Computed properties of K3RbSeTe4 (Ima2)

This crystal was built from Rb4SeS4 (P-43m; itself a randomly generated crystal) by replacing 75% of the Rb by K in an ordered pattern, then replacing S by Te, then rearranging the K and Rb atoms into a pattern of space group Ima2.

PBE: plane-wave DFT (GPAW), gave the structure
PBE0: hybrid DFT (VASP), at the PBE geometry

Computing times, on virtual CPUs of a shared server
Method | k-points | One run
PBE (GPAW) | 3×3×3 | 4.7 min on 6 CPUs
SCAN (VASP) | 3×3×3 | not given
PBE0 (VASP) | 2×2×2 | not given
One run is the wall time to compute the 18-atom cell from scratch, at fixed geometry with those k-points, plus any analysis of its bands, orbitals and charges, which differs between methods.

Spin-orbit coupling is left out of the properties listed below, though the crystal holds Te. In PBE, the valence edge lies off the points of symmetry and was only roughly located, which at times puts the hole mass 10% or more off.

Band gap (eV): PBE gives 0.95, PBE0 gives 1.84
Formation energy (eV/atom): PBE gives −0.603
Volume per atom (Å³): PBE gives 43.41
Harmonic-mean hole mass (m_e): PBE gives 3.01

In PBE the valence edge is mainly Te p; the conduction edge is mainly Se p and Te p. In Quantum ESPRESSO, PBE gives a harmonic-mean hole mass of 4.84 m_e. Local-orbital PBEsol+D3 in the program SIESTA disagrees on the volume per atom, giving 39.50 Å³.

At 0 K, the machine-learned potential MACE-MPA-0 finds a vibration that is very soft or unstable.

The crystal is orthorhombic (Ima2). Its primitive cell in extended XYZ format, in Å:
18
Lattice="0.0544 0.0243 10.3374 5.1061 7.3484 -5.1765 -5.231 7.2495 -5.1258" pbc="T T T"
Te -0.074 12.586 -7.479
Te -0.044 5.292 2.911
Te 2.185 9.364 -5.136
Te -2.886 9.32 -0.002
Te -0.045 12.517 -2.865
Te -0.075 5.296 -2.946
Te -2.295 9.304 -5.114
Te 2.836 9.455 -0.035
Se -0.058 10.938 -5.14
Se -0.006 3.703 5.143
K -0.055 9.049 2.34
K 0.045 1.647 2.387
K -2.423 5.665 -0.028
K 2.838 5.636 5.179
K -0.075 8.972 -2.316
K -2.844 5.647 5.203
Rb 0.063 1.639 8.022
Rb 2.278 5.731 -0.039